Relaxed structures: Fm-3m NdSb(100) on P6/mmm YSi2(10-10)

4 cells of NdSb(100) on 5 of YSi2(10-10), with [01-1] along [1-21-6]; the film is strained by +0.7% and −1.6% in the plane and +0.3% along its normal. The learned potential PET-MAD placed the film on the substrate, for up to three pairs of terminations. DFT then relaxed up to 6 Å on each side of the interface, with the rest of the substrate held and the rest of the film rigid, and the same atoms of each slab alone.

The interface (16 Nd, 16 Sb, 40 Si and 20 Y atoms), relaxed in r2SCAN+rVV10:
92
Lattice="-7.9507 4.0667 0 -3.9753 -8.1334 0 0 0 38.4" pbc="T T F"
Si -9.938 -4.069 6.676
Si -5.963 -4.069 6.676
Si -1.988 -4.069 6.676
Si -5.963 -0.002 6.676
Si -1.988 -0.002 6.676
Y -7.95 -6.099 7.76
Y -3.975 -6.099 7.76
Y -7.95 -2.033 7.76
Y -3.975 -2.033 7.76
Y -7.95 2.034 7.76
Si -9.937 -4.069 8.953
Si -5.961 -4.069 8.953
Si -9.937 -0.002 8.953
Si -5.961 -0.002 8.953
Si -1.986 -0.002 8.953
Si -5.962 -6.104 10.154
Si -9.937 -2.037 10.154
Si -5.962 -2.037 10.154
Si -1.987 -2.037 10.154
Si -5.962 2.03 10.154
Y -7.952 -4.068 11.356
Y -3.976 -4.068 11.356
Y -7.952 -0.001 11.356
Y -3.976 -0.001 11.356
Y -0.001 -0.001 11.356
Si -5.963 -6.1 12.47
Si -9.938 -2.033 12.47
Si -5.963 -2.033 12.47
Si -1.988 -2.033 12.47
Si -5.963 2.033 12.47
Si -9.938 -4.067 13.644
Si -5.963 -4.067 13.644
Si -1.988 -4.067 13.644
Si -5.963 0 13.644
Si -1.988 0 13.644
Y -7.968 -6.07 14.771
Y -3.96 -6.125 14.771
Y -7.964 -2.018 14.804
Y -3.976 -2.031 14.761
Y -7.939 2.023 14.805
Si -9.939 -4.062 16.009
Si -2.06 -4.064 15.968
Si -5.978 -3.997 15.969
Si -1.975 -0.06 15.969
Si -5.894 0.007 15.968
Si -5.967 -6.095 16.963
Si -10.006 -2.031 17.207
Si -5.947 -2.01 17.199
Si -2.011 -2.047 17.2
Si -5.902 2.041 17.207
Y -7.955 0.005 18.03
Y -7.94 -4.051 18.328
Y -3.998 -4.053 18.347
Y -3.961 -0.003 18.346
Y -0.018 -0.003 18.325
Si -5.966 -6.095 19.172
Si -1.913 -2.163 19.507
Si -9.744 -1.943 19.52
Si -6.048 -1.893 19.507
Si -6.172 1.956 19.52
Nd -7.962 0.006 21.531
Sb -3.064 -5.024 21.721
Sb -4.908 0.97 21.721
Nd -9.948 -4.06 21.781
Sb -7.013 -3.118 21.764
Nd -3.985 -2.027 21.783
Sb -0.958 -0.935 21.765
Nd -5.974 -6.093 21.994
Sb -7.965 0.007 24.889
Nd -2.978 -5.078 24.972
Sb -9.953 -4.06 24.972
Nd -6.972 -3.022 24.975
Sb -3.989 -2.027 24.973
Nd -1.007 -1.031 24.976
Nd -5.002 1.024 24.972
Sb -5.977 -6.093 25.064
Sb -2.998 -5.076 28.147
Sb -6.973 -3.042 28.147
Sb -1.01 -1.009 28.147
Sb -4.985 1.024 28.147
Nd -5.976 -6.095 28.161
Nd -9.952 -4.062 28.161
Nd -3.989 -2.029 28.161
Nd -7.964 0.005 28.161
Nd -2.992 -5.073 31.328
Nd -6.967 -3.04 31.328
Nd -1.004 -1.006 31.328
Nd -4.979 1.027 31.328
Sb -5.975 -6.089 31.48
Sb -9.951 -4.055 31.48
Sb -3.988 -2.022 31.48
Sb -7.963 0.011 31.48

The strained slab of Fm-3m NdSb(100) alone (16 Nd and 16 Sb atoms), relaxed in r2SCAN+rVV10:
32
Lattice="-7.9507 4.0667 0 -3.9753 -8.1334 0 0 0 23.04" pbc="T T F"
Sb -3.008 -5.076 6.696
Sb -6.983 -3.043 6.696
Sb -1.02 -1.009 6.696
Sb -4.995 1.024 6.696
Nd -5.989 -6.093 6.875
Nd -9.964 -4.06 6.875
Nd -4.002 -2.026 6.875
Nd -7.977 0.007 6.875
Nd -3.007 -5.081 9.941
Nd -6.982 -3.048 9.941
Nd -1.019 -1.015 9.941
Nd -4.995 1.019 9.941
Sb -5.988 -6.098 9.987
Sb -9.964 -4.064 9.987
Sb -4.001 -2.031 9.987
Sb -7.976 0.002 9.987
Nd -5.986 -6.106 13.165
Sb -3.008 -5.087 13.151
Nd -9.962 -4.073 13.165
Sb -6.983 -3.053 13.151
Nd -3.999 -2.04 13.165
Sb -1.02 -1.02 13.151
Nd -7.974 -0.006 13.165
Sb -4.995 1.013 13.151
Nd -3.002 -5.084 16.332
Nd -6.977 -3.051 16.332
Nd -1.014 -1.018 16.332
Nd -4.989 1.016 16.332
Sb -5.985 -6.1 16.484
Sb -9.961 -4.066 16.484
Sb -3.998 -2.033 16.484
Sb -7.973 0 16.484
